Relaxed surfaces of MgSiAsP (I212121)

Miller indices refer to the conventional cell with roughly a = 5.8 Å, b = 5.9 Å, c = 10.5 Å. A slab's termination, or an adsorbate's site, needn't be the most stable one. Unless it was free, the lattice is the bulk crystal's, which may come from another functional.

A (012) slab (10 As, 10 Mg, 10 P and 10 Si atoms), relaxed in r2SCAN:
40
Lattice="5.7806 0 0 0 15.6837 0 0 0 22.4625" pbc="T T F"
As 4.738 1.748 7.004
P 4.265 13.295 6.994
As 4.124 9.633 7.143
P 4.363 5.994 7.459
Mg 3.229 3.711 7.635
Mg 3.146 15.507 7.597
Si 3.237 11.67 7.856
Si 3.141 7.736 8.002
Si 5.603 1.907 9.127
Mg 5.644 13.75 9.128
As 1.171 3.883 9.22
Si 5.733 5.875 9.24
P 1.305 7.708 9.161
P 1.31 0.181 9.328
Mg 5.622 9.783 9.357
As 1.521 11.73 9.401
P 4.248 1.943 10.987
Si 2.755 0.228 11.072
Mg 2.818 4.051 11.223
As 4.484 6.106 11.231
Mg 2.818 8.161 11.24
As 4.053 13.948 11.231
Si 2.755 11.983 11.391
P 4.248 10.269 11.475
As 1.521 0.482 13.061
Mg 5.622 2.428 13.105
P 1.31 12.031 13.134
Si 5.733 6.337 13.222
As 1.171 8.329 13.243
P 1.305 4.504 13.301
Si 5.603 10.305 13.336
Mg 5.644 14.146 13.334
Si 3.141 4.476 14.461
Si 3.237 0.542 14.607
Mg 3.229 8.501 14.828
Mg 3.146 12.388 14.865
P 4.363 6.217 15.004
As 4.124 2.579 15.32
As 4.738 10.463 15.458
P 4.265 14.6 15.469

A (012) slab with CO added as an adsorbate (20 As, 1 C, 20 Mg, 1 O, 20 P and 20 Si atoms), relaxed in r2SCAN with the first 46 atoms held:
82
Lattice="11.5612 0 0 0 15.6837 0 0 0 22.4625" pbc="T T F"
P 4.265 13.295 5.744
P 10.045 13.295 5.744
As 4.738 1.748 5.754
As 10.519 1.748 5.754
As 4.124 9.633 5.893
As 9.904 9.633 5.893
P 4.363 5.994 6.209
P 10.144 5.994 6.209
Mg 3.146 15.507 6.347
Mg 8.926 15.507 6.347
Mg 3.229 3.711 6.385
Mg 9.01 3.711 6.385
Si 3.237 11.67 6.606
Si 9.017 11.67 6.606
Si 3.141 7.736 6.752
Si 8.922 7.736 6.752
Si 5.603 1.907 7.877
Si 11.384 1.907 7.877
P 1.305 7.708 7.911
P 7.086 7.708 7.911
Mg 5.644 13.75 7.878
Mg 11.425 13.75 7.878
As 1.171 3.883 7.97
As 6.952 3.883 7.97
Si 5.733 5.875 7.99
Si 11.514 5.875 7.99
P 1.31 0.181 8.078
P 7.09 0.181 8.078
Mg 5.622 9.783 8.107
Mg 11.402 9.783 8.107
As 1.521 11.73 8.151
As 7.301 11.73 8.151
P 4.248 1.943 9.737
P 10.028 1.943 9.737
Si 2.755 0.228 9.822
Si 8.535 0.228 9.822
Mg 2.818 4.051 9.973
Mg 8.599 4.051 9.973
As 4.484 6.106 9.981
As 10.264 6.106 9.981
Mg 2.818 8.161 9.99
Mg 8.599 8.161 9.99
As 4.053 13.948 9.981
As 9.834 13.948 9.981
Si 2.755 11.983 10.141
Si 8.535 11.983 10.141
P 4.248 10.269 10.224
P 10.027 10.267 10.225
As 1.523 0.486 11.812
As 7.297 0.458 11.817
Mg 5.631 2.419 11.853
Mg 11.406 2.431 11.852
P 1.318 12.032 11.883
P 7.09 12.03 11.885
P 1.307 4.507 12.05
P 7.087 4.502 12.05
Si 5.736 6.337 11.971
Si 11.515 6.338 11.972
As 1.173 8.331 11.993
As 6.949 8.334 11.994
Si 5.598 10.309 12.087
Si 11.394 10.312 12.075
Mg 5.613 14.122 12.102
Mg 11.433 14.146 12.072
Si 3.146 4.476 13.206
Si 8.922 4.477 13.209
Si 3.234 0.546 13.365
Si 9.019 0.543 13.354
Mg 3.241 8.501 13.567
Mg 9.013 8.502 13.571
Mg 8.932 12.399 13.604
P 4.368 6.217 13.754
P 10.146 6.218 13.754
Mg 3.031 12.378 13.753
As 4.131 2.583 14.065
As 9.908 2.58 14.066
As 4.731 10.472 14.205
As 10.522 10.469 14.199
P 4.25 14.604 14.234
P 10.058 14.603 14.213
C 1.728 12.421 15.68
O 1.288 12.521 16.709

A (012) slab with CO added as an adsorbate (20 As, 1 C, 20 Mg, 1 O, 20 P and 20 Si atoms), relaxed in r2SCAN with the first 46 atoms held:
82
Lattice="11.5612 0 0 0 15.6837 0 0 0 22.4625" pbc="T T F"
P 4.265 13.295 5.744
P 10.045 13.295 5.744
As 4.738 1.748 5.754
As 10.519 1.748 5.754
As 4.124 9.633 5.893
As 9.904 9.633 5.893
P 4.363 5.994 6.209
P 10.144 5.994 6.209
Mg 3.146 15.507 6.347
Mg 8.926 15.507 6.347
Mg 3.229 3.711 6.385
Mg 9.01 3.711 6.385
Si 3.237 11.67 6.606
Si 9.017 11.67 6.606
Si 3.141 7.736 6.752
Si 8.922 7.736 6.752
Si 5.603 1.907 7.877
Si 11.384 1.907 7.877
P 1.305 7.708 7.911
P 7.086 7.708 7.911
Mg 5.644 13.75 7.878
Mg 11.425 13.75 7.878
As 1.171 3.883 7.97
As 6.952 3.883 7.97
Si 5.733 5.875 7.99
Si 11.514 5.875 7.99
P 1.31 0.181 8.078
P 7.09 0.181 8.078
Mg 5.622 9.783 8.107
Mg 11.402 9.783 8.107
As 1.521 11.73 8.151
As 7.301 11.73 8.151
P 4.248 1.943 9.737
P 10.028 1.943 9.737
Si 2.755 0.228 9.822
Si 8.535 0.228 9.822
Mg 2.818 4.051 9.973
Mg 8.599 4.051 9.973
As 4.484 6.106 9.981
As 10.264 6.106 9.981
Mg 2.818 8.161 9.99
Mg 8.599 8.161 9.99
As 4.053 13.948 9.981
As 9.834 13.948 9.981
Si 2.755 11.983 10.141
Si 8.535 11.983 10.141
P 4.246 10.271 10.219
P 10.028 10.269 10.225
As 1.523 0.483 11.813
As 7.302 0.482 11.812
Mg 5.626 2.432 11.853
Mg 11.406 2.431 11.852
P 1.309 12.034 11.883
P 7.092 12.022 11.889
Si 5.726 6.342 11.976
Si 11.518 6.343 11.968
As 1.181 8.331 11.981
As 6.946 8.331 11.99
P 1.306 4.507 12.052
P 7.085 4.511 12.053
Si 5.592 10.298 12.085
Si 11.393 10.299 12.078
Mg 5.65 14.141 12.082
Mg 11.426 14.149 12.082
Si 3.144 4.479 13.21
Si 8.923 4.478 13.21
Si 3.241 0.543 13.356
Si 9.018 0.542 13.358
Mg 9.008 8.5 13.564
Mg 3.153 12.396 13.603
Mg 8.934 12.388 13.612
Mg 3.126 8.491 13.736
P 4.355 6.225 13.753
P 10.147 6.221 13.751
As 4.127 2.581 14.066
As 9.907 2.58 14.067
As 4.724 10.46 14.202
As 10.527 10.455 14.204
P 4.271 14.603 14.218
P 10.048 14.601 14.22
C 1.918 8.287 15.715
O 1.388 8.203 16.701

A (012) slab with CO added as an adsorbate (20 As, 1 C, 20 Mg, 1 O, 20 P and 20 Si atoms), relaxed in r2SCAN with the first 46 atoms held:
82
Lattice="11.5612 0 0 0 15.6837 0 0 0 22.4625" pbc="T T F"
P 4.265 13.295 5.744
P 10.045 13.295 5.744
As 4.738 1.748 5.754
As 10.519 1.748 5.754
As 4.124 9.633 5.893
As 9.904 9.633 5.893
P 4.363 5.994 6.209
P 10.144 5.994 6.209
Mg 3.146 15.507 6.347
Mg 8.926 15.507 6.347
Mg 3.229 3.711 6.385
Mg 9.01 3.711 6.385
Si 3.237 11.67 6.606
Si 9.017 11.67 6.606
Si 3.141 7.736 6.752
Si 8.922 7.736 6.752
Si 5.603 1.907 7.877
Si 11.384 1.907 7.877
P 1.305 7.708 7.911
P 7.086 7.708 7.911
Mg 5.644 13.75 7.878
Mg 11.425 13.75 7.878
As 1.171 3.883 7.97
As 6.952 3.883 7.97
Si 5.733 5.875 7.99
Si 11.514 5.875 7.99
P 1.31 0.181 8.078
P 7.09 0.181 8.078
Mg 5.622 9.783 8.107
Mg 11.402 9.783 8.107
As 1.521 11.73 8.151
As 7.301 11.73 8.151
P 4.248 1.943 9.737
P 10.028 1.943 9.737
Si 2.755 0.228 9.822
Si 8.535 0.228 9.822
Mg 2.818 4.051 9.973
Mg 8.599 4.051 9.973
As 4.484 6.106 9.981
As 10.264 6.106 9.981
Mg 2.818 8.161 9.99
Mg 8.599 8.161 9.99
As 4.053 13.948 9.981
As 9.834 13.948 9.981
Si 2.755 11.983 10.141
Si 8.535 11.983 10.141
P 4.253 10.266 10.233
P 10.048 10.276 10.23
As 1.456 0.522 11.737
As 7.278 0.479 11.828
Mg 11.376 2.469 11.838
Mg 5.574 2.424 11.884
P 1.361 12.039 11.927
P 7.134 11.958 11.905
P 1.321 4.51 12.043
P 7.082 4.479 12.05
Si 5.734 6.313 11.972
Si 11.519 6.331 11.973
As 1.177 8.324 11.994
As 6.964 8.297 11.992
Mg 5.743 14.041 11.965
Si 5.609 10.254 12.102
Si 11.411 10.314 12.095
Mg 11.441 14.154 12.092
Si 8.918 4.468 13.21
Si 3.128 4.463 13.263
Si 9.011 0.533 13.363
Si 2.887 0.649 13.543
O 4.538 13.814 13.513
Mg 3.226 8.427 13.589
Mg 9.024 8.495 13.573
Mg 8.967 12.368 13.624
Mg 3.228 12.268 13.703
P 4.396 6.18 13.775
P 10.144 6.208 13.752
C 3.733 14.756 13.955
As 4.089 2.588 14.118
As 9.904 2.57 14.069
As 10.546 10.444 14.221
P 10.041 14.595 14.228
As 4.78 10.33 14.252
P 2.527 14.803 15.177

A (012) slab (20 As, 20 Mg, 20 P and 20 Si atoms), relaxed in r2SCAN with the first 46 atoms held:
80
Lattice="11.5612 0 0 0 15.6837 0 0 0 22.4625" pbc="T T F"
P 4.265 13.295 5.744
P 10.045 13.295 5.744
As 4.738 1.748 5.754
As 10.519 1.748 5.754
As 4.124 9.633 5.893
As 9.904 9.633 5.893
P 4.363 5.994 6.209
P 10.144 5.994 6.209
Mg 3.146 15.507 6.347
Mg 8.926 15.507 6.347
Mg 3.229 3.711 6.385
Mg 9.01 3.711 6.385
Si 3.237 11.67 6.606
Si 9.017 11.67 6.606
Si 3.141 7.736 6.752
Si 8.922 7.736 6.752
Si 5.603 1.907 7.877
Si 11.384 1.907 7.877
P 1.305 7.708 7.911
P 7.086 7.708 7.911
Mg 5.644 13.75 7.878
Mg 11.425 13.75 7.878
As 1.171 3.883 7.97
As 6.952 3.883 7.97
Si 5.733 5.875 7.99
Si 11.514 5.875 7.99
P 1.31 0.181 8.078
P 7.09 0.181 8.078
Mg 5.622 9.783 8.107
Mg 11.402 9.783 8.107
As 1.521 11.73 8.151
As 7.301 11.73 8.151
P 4.248 1.943 9.737
P 10.028 1.943 9.737
Si 2.755 0.228 9.822
Si 8.535 0.228 9.822
Mg 2.818 4.051 9.973
Mg 8.599 4.051 9.973
As 4.484 6.106 9.981
As 10.264 6.106 9.981
Mg 2.818 8.161 9.99
Mg 8.599 8.161 9.99
As 4.053 13.948 9.981
As 9.834 13.948 9.981
Si 2.755 11.983 10.141
Si 8.535 11.983 10.141
P 4.248 10.268 10.225
P 10.028 10.269 10.224
As 1.52 0.483 11.812
As 7.301 0.482 11.813
Mg 5.623 2.43 11.853
Mg 11.404 2.432 11.853
P 1.311 12.031 11.886
P 7.09 12.032 11.885
P 1.306 4.507 12.049
P 7.086 4.506 12.047
Si 5.734 6.34 11.972
Si 11.514 6.34 11.972
As 1.172 8.332 11.993
As 6.952 8.332 11.993
Si 5.602 10.307 12.088
Si 11.384 10.307 12.085
Mg 5.646 14.145 12.082
Mg 11.426 14.146 12.083
Si 3.145 4.48 13.205
Si 8.922 4.481 13.207
Si 3.236 0.544 13.359
Si 9.018 0.546 13.359
Mg 3.229 8.503 13.579
Mg 9.013 8.504 13.574
Mg 3.147 12.391 13.621
Mg 8.929 12.395 13.612
P 4.365 6.221 13.753
P 10.145 6.22 13.753
As 4.124 2.584 14.068
As 9.903 2.584 14.068
As 4.737 10.464 14.21
As 10.517 10.467 14.206
P 4.268 14.603 14.217
P 10.049 14.605 14.219

A (012) slab (20 As, 20 Mg, 20 P and 20 Si atoms), relaxed in HSE06+D4 with the first 46 atoms held:
80
Lattice="11.5612 0 0 0 15.6837 0 0 0 22.4625" pbc="T T F"
P 4.265 13.295 5.744
P 10.045 13.295 5.744
As 4.738 1.748 5.754
As 10.519 1.748 5.754
As 4.124 9.633 5.893
As 9.904 9.633 5.893
P 4.363 5.994 6.209
P 10.144 5.994 6.209
Mg 3.146 15.507 6.347
Mg 8.926 15.507 6.347
Mg 3.229 3.711 6.385
Mg 9.01 3.711 6.385
Si 3.237 11.67 6.606
Si 9.017 11.67 6.606
Si 3.141 7.736 6.752
Si 8.922 7.736 6.752
Si 5.603 1.907 7.877
Si 11.384 1.907 7.877
P 1.305 7.708 7.911
P 7.086 7.708 7.911
Mg 5.644 13.75 7.878
Mg 11.425 13.75 7.878
As 1.171 3.883 7.97
As 6.952 3.883 7.97
Si 5.733 5.875 7.99
Si 11.514 5.875 7.99
P 1.31 0.181 8.078
P 7.09 0.181 8.078
Mg 5.622 9.783 8.107
Mg 11.402 9.783 8.107
As 1.521 11.73 8.151
As 7.301 11.73 8.151
P 4.248 1.943 9.737
P 10.028 1.943 9.737
Si 2.755 0.228 9.822
Si 8.535 0.228 9.822
Mg 2.818 4.051 9.973
Mg 8.599 4.051 9.973
As 4.484 6.106 9.981
As 10.264 6.106 9.981
Mg 2.818 8.161 9.99
Mg 8.599 8.161 9.99
As 4.053 13.948 9.981
As 9.834 13.948 9.981
Si 2.755 11.983 10.141
Si 8.535 11.983 10.141
P 4.238 10.273 10.202
P 10.019 10.273 10.202
As 1.512 0.534 11.775
As 7.292 0.534 11.775
Mg 5.657 2.501 11.782
Mg 11.437 2.501 11.782
Si 5.735 6.384 11.942
Si 11.516 6.384 11.942
P 1.302 12.057 11.852
P 7.083 12.057 11.852
P 1.312 4.568 12.026
P 7.093 4.568 12.026
As 1.154 8.375 11.952
As 6.935 8.375 11.952
Si 5.596 10.342 12.038
Si 11.377 10.342 12.038
Mg 5.67 14.181 12.034
Mg 11.451 14.181 12.034
Si 3.144 4.55 13.176
Si 8.925 4.55 13.176
Si 3.252 0.62 13.277
Si 9.033 0.62 13.277
Mg 3.224 8.573 13.511
Mg 9.005 8.573 13.511
Mg 3.166 12.475 13.527
Mg 8.947 12.475 13.527
P 4.36 6.294 13.708
P 10.141 6.294 13.708
As 4.154 2.653 13.989
As 9.934 2.653 13.989
As 4.727 10.534 14.148
As 10.507 10.534 14.148
P 4.278 14.685 14.138
P 10.059 14.685 14.138

A (012) slab with CO added as an adsorbate (20 As, 1 C, 20 Mg, 1 O, 20 P and 20 Si atoms), relaxed in HSE06+D4 with the first 46 atoms held:
82
Lattice="11.5612 0 0 0 15.6837 0 0 0 22.4625" pbc="T T F"
P 4.265 13.295 5.744
P 10.045 13.295 5.744
As 4.738 1.748 5.754
As 10.519 1.748 5.754
As 4.124 9.633 5.893
As 9.904 9.633 5.893
P 4.363 5.994 6.209
P 10.144 5.994 6.209
Mg 3.146 15.507 6.347
Mg 8.926 15.507 6.347
Mg 3.229 3.711 6.385
Mg 9.01 3.711 6.385
Si 3.237 11.67 6.606
Si 9.017 11.67 6.606
Si 3.141 7.736 6.752
Si 8.922 7.736 6.752
Si 5.603 1.907 7.877
Si 11.384 1.907 7.877
P 1.305 7.708 7.911
P 7.086 7.708 7.911
Mg 5.644 13.75 7.878
Mg 11.425 13.75 7.878
As 1.171 3.883 7.97
As 6.952 3.883 7.97
Si 5.733 5.875 7.99
Si 11.514 5.875 7.99
P 1.31 0.181 8.078
P 7.09 0.181 8.078
Mg 5.622 9.783 8.107
Mg 11.402 9.783 8.107
As 1.521 11.73 8.151
As 7.301 11.73 8.151
P 4.248 1.943 9.737
P 10.028 1.943 9.737
Si 2.755 0.228 9.822
Si 8.535 0.228 9.822
Mg 2.818 4.051 9.973
Mg 8.599 4.051 9.973
As 4.484 6.106 9.981
As 10.264 6.106 9.981
Mg 2.818 8.161 9.99
Mg 8.599 8.161 9.99
As 4.053 13.948 9.981
As 9.834 13.948 9.981
Si 2.755 11.983 10.141
Si 8.535 11.983 10.141
P 4.243 10.269 10.213
P 10.036 10.281 10.209
As 1.444 0.586 11.687
As 7.262 0.51 11.79
Mg 5.607 2.482 11.81
Mg 11.408 2.548 11.762
Si 5.733 6.353 11.949
Si 11.515 6.377 11.946
As 6.956 8.329 11.943
As 1.156 8.367 11.946
P 7.118 11.986 11.873
P 1.349 12.061 11.891
P 7.085 4.535 12.024
P 1.327 4.579 12.021
Si 5.614 10.274 12.048
Si 11.4 10.347 12.046
Mg 5.729 14.069 11.966
Mg 11.477 14.199 12.044
Si 3.141 4.539 13.215
Si 8.92 4.537 13.169
Si 9.026 0.6 13.274
Si 2.889 0.731 13.467
Mg 3.212 8.489 13.515
Mg 9.016 8.568 13.507
Mg 8.983 12.447 13.537
O 4.479 13.861 13.486
Mg 3.253 12.258 13.593
P 4.389 6.262 13.739
P 10.134 6.281 13.708
C 3.69 14.824 13.901
As 9.924 2.637 13.98
As 4.117 2.658 14.012
P 10.057 14.669 14.139
As 4.796 10.354 14.195
As 10.539 10.509 14.16
P 2.484 14.938 15.107

A (102) slab with O added as an adsorbate (8 As, 8 Mg, 1 O, 8 P and 8 Si atoms), relaxed in r2SCAN with the first 16 atoms held:
33
Lattice="5.8538 0 0 0 15.5748 0 0 0 20.3929" pbc="T T F"
As 5.823 3.084 5.583
P 5.496 6.661 5.891
P 0.328 14.412 5.869
As 0.035 10.36 5.956
Mg 4.747 0.792 6.39
Mg 4.592 12.622 6.5
Si 4.675 4.694 6.571
Si 4.66 8.54 6.653
Mg 1.399 6.443 7.753
Mg 1.282 2.665 7.865
As 2.792 8.618 7.949
Si 1.365 10.527 7.894
Si 1.229 14.281 7.853
P 2.565 12.406 8.025
As 2.77 0.525 8.068
P 3.067 4.56 8.099
P 0.183 10.221 9.791
As 5.662 14.241 9.815
P 5.485 2.367 9.886
As 5.733 6.174 9.945
Si 4.138 0.489 10.034
Si 4.298 4.265 10.003
Mg 4.224 12.054 9.969
Mg 4.328 8.353 10.147
O 3.086 11.052 11.211
Si 1.74 6.268 11.265
Mg 1.683 2.178 11.391
Si 1.696 10.108 11.418
Mg 1.585 14.084 11.685
As 2.973 4.436 11.945
P 3.237 0.334 12.026
P 2.592 8.116 12.03
As 2.204 11.753 12.926

A (102) slab with O added as an adsorbate (8 As, 8 Mg, 1 O, 8 P and 8 Si atoms), relaxed in r2SCAN with the first 16 atoms held:
33
Lattice="5.8538 0 0 0 15.5748 0 0 0 20.3929" pbc="T T F"
As 5.823 3.084 5.583
P 5.496 6.661 5.891
P 0.328 14.412 5.869
As 0.035 10.36 5.956
Mg 4.747 0.792 6.39
Mg 4.592 12.622 6.5
Si 4.675 4.694 6.571
Si 4.66 8.54 6.653
Mg 1.399 6.443 7.753
Mg 1.282 2.665 7.865
As 2.792 8.618 7.949
Si 1.365 10.527 7.894
Si 1.229 14.281 7.853
P 2.565 12.406 8.025
As 2.77 0.525 8.068
P 3.067 4.56 8.099
P 5.504 2.384 9.819
P 0.095 10.261 9.79
As 5.735 14.213 9.802
Si 4.243 0.46 9.932
Si 4.278 4.237 9.991
As 5.716 6.136 9.962
Mg 4.342 8.333 10.117
Mg 4.097 12.19 10.141
Si 1.744 6.206 11.246
Si 1.671 10.093 11.348
Mg 1.44 2.174 11.571
Mg 1.662 14.1 11.69
P 3.626 0.06 12.033
As 2.955 4.346 11.951
P 2.574 8.113 11.955
O 1.958 0.446 12.199
As 2.705 11.731 12.416

A (102) slab with S added as an adsorbate (8 As, 8 Mg, 8 P, 1 S and 8 Si atoms), relaxed in r2SCAN with the first 16 atoms held:
33
Lattice="5.8538 0 0 0 15.5748 0 0 0 20.3929" pbc="T T F"
As 5.823 3.084 5.583
P 5.496 6.661 5.891
P 0.328 14.412 5.869
As 0.035 10.36 5.956
Mg 4.747 0.792 6.39
Mg 4.592 12.622 6.5
Si 4.675 4.694 6.571
Si 4.66 8.54 6.653
Mg 1.399 6.443 7.753
Mg 1.282 2.665 7.865
As 2.792 8.618 7.949
Si 1.365 10.527 7.894
Si 1.229 14.281 7.853
P 2.565 12.406 8.025
As 2.77 0.525 8.068
P 3.067 4.56 8.099
P 5.543 2.431 9.846
P 0.084 10.297 9.793
As 5.773 14.255 9.814
Si 4.296 0.527 9.88
Si 4.241 4.246 10.023
As 5.681 6.161 9.98
Mg 4.332 8.364 10.129
Mg 4.094 12.222 10.119
Si 1.713 6.26 11.254
Si 1.665 10.167 11.351
Mg 1.286 2.078 11.852
As 2.865 4.368 11.947
P 3.49 0.378 11.953
P 2.548 8.181 11.96
Mg 1.41 14.191 11.981
As 2.696 11.826 12.4
S 5.426 0.413 12.987

A (102) slab with S added as an adsorbate (8 As, 8 Mg, 8 P, 1 S and 8 Si atoms), relaxed in r2SCAN with the first 16 atoms held:
33
Lattice="5.8538 0 0 0 15.5748 0 0 0 20.3929" pbc="T T F"
As 5.823 3.084 5.583
P 5.496 6.661 5.891
P 0.328 14.412 5.869
As 0.035 10.36 5.956
Mg 4.747 0.792 6.39
Mg 4.592 12.622 6.5
Si 4.675 4.694 6.571
Si 4.66 8.54 6.653
Mg 1.399 6.443 7.753
Mg 1.282 2.665 7.865
As 2.792 8.618 7.949
Si 1.365 10.527 7.894
Si 1.229 14.281 7.853
P 2.565 12.406 8.025
As 2.77 0.525 8.068
P 3.067 4.56 8.099
P 0.164 10.237 9.806
As 5.768 14.281 9.83
P 5.472 2.355 9.896
As 5.686 6.168 9.946
Mg 4.28 12.213 9.887
Si 4.148 0.46 10.044
Si 4.275 4.244 10.006
Mg 4.275 8.356 10.215
Si 1.658 6.202 11.309
Mg 1.663 2.071 11.403
Si 1.665 10.054 11.455
Mg 1.801 13.775 11.594
As 2.931 4.377 11.936
P 3.222 0.222 12.016
P 2.502 8.054 12.103
As 3.447 11.385 12.223
S 1.211 11.592 12.959

A (102) slab with S added as an adsorbate (8 As, 8 Mg, 8 P, 1 S and 8 Si atoms), relaxed in r2SCAN with the first 16 atoms held:
33
Lattice="5.8538 0 0 0 15.5748 0 0 0 20.3929" pbc="T T F"
As 5.823 3.084 5.583
P 5.496 6.661 5.891
P 0.328 14.412 5.869
As 0.035 10.36 5.956
Mg 4.747 0.792 6.39
Mg 4.592 12.622 6.5
Si 4.675 4.694 6.571
Si 4.66 8.54 6.653
Mg 1.399 6.443 7.753
Mg 1.282 2.665 7.865
As 2.792 8.618 7.949
Si 1.365 10.527 7.894
Si 1.229 14.281 7.853
P 2.565 12.406 8.025
As 2.77 0.525 8.068
P 3.067 4.56 8.099
P 0.106 10.205 9.735
P 5.51 2.349 9.847
As 5.721 14.239 9.822
Si 4.176 0.476 10.025
Si 4.292 4.214 9.973
As 5.645 6.171 9.973
Mg 4.204 12.124 9.982
Mg 4.208 8.392 10.426
Si 1.633 6.024 11.314
Mg 1.673 2.059 11.361
Si 1.397 10.4 11.5
Mg 1.873 13.967 11.46
As 2.994 4.291 11.925
P 3.303 0.324 12.026
As 3.012 11.686 12.283
P 2.354 7.77 12.394
S 0.567 8.925 12.804

A (102) slab with S added as an adsorbate (8 As, 8 Mg, 8 P, 1 S and 8 Si atoms), relaxed in r2SCAN with the first 16 atoms held:
33
Lattice="5.8538 0 0 0 15.5748 0 0 0 20.3929" pbc="T T F"
As 5.823 3.084 5.583
P 5.496 6.661 5.891
P 0.328 14.412 5.869
As 0.035 10.36 5.956
Mg 4.747 0.792 6.39
Mg 4.592 12.622 6.5
Si 4.675 4.694 6.571
Si 4.66 8.54 6.653
Mg 1.399 6.443 7.753
Mg 1.282 2.665 7.865
As 2.792 8.618 7.949
Si 1.365 10.527 7.894
Si 1.229 14.281 7.853
P 2.565 12.406 8.025
As 2.77 0.525 8.068
P 3.067 4.56 8.099
P 0.131 10.281 9.805
As 5.641 14.264 9.78
Si 4.25 0.612 9.94
As 5.709 6.212 9.93
P 5.556 2.481 9.991
Si 4.257 4.307 10.02
Mg 4.156 12.141 10.04
Mg 4.323 8.382 10.155
Si 1.741 6.339 11.201
Si 1.736 10.146 11.339
Mg 1.64 13.811 11.507
P 2.806 0.415 11.603
Mg 1.496 2.481 11.88
As 3.015 4.607 11.991
P 2.553 8.204 12.008
As 2.9 11.728 12.365
S 3.107 1.372 13.434

A (102) slab (8 As, 8 Mg, 8 P and 8 Si atoms), relaxed in r2SCAN with the first 16 atoms held:
32
Lattice="5.8538 0 0 0 15.5748 0 0 0 20.3929" pbc="T T F"
As 5.823 3.084 5.583
P 5.496 6.661 5.891
P 0.328 14.412 5.869
As 0.035 10.36 5.956
Mg 4.747 0.792 6.39
Mg 4.592 12.622 6.5
Si 4.675 4.694 6.571
Si 4.66 8.54 6.653
Mg 1.399 6.443 7.753
Mg 1.282 2.665 7.865
As 2.792 8.618 7.949
Si 1.365 10.527 7.894
Si 1.229 14.281 7.853
P 2.565 12.406 8.025
As 2.77 0.525 8.068
P 3.067 4.56 8.099
P 0.138 10.22 9.792
As 5.701 14.256 9.828
P 5.495 2.376 9.87
As 5.717 6.164 9.944
Si 4.158 0.5 10.04
Si 4.292 4.253 9.997
Mg 4.21 12.117 10.03
Mg 4.322 8.339 10.144
Si 1.731 6.241 11.24
Si 1.743 10.089 11.323
Mg 1.668 2.161 11.397
Mg 1.824 13.994 11.505
As 2.964 4.424 11.937
P 3.259 0.373 12.025
P 2.562 8.121 12.005
As 2.896 11.697 12.307
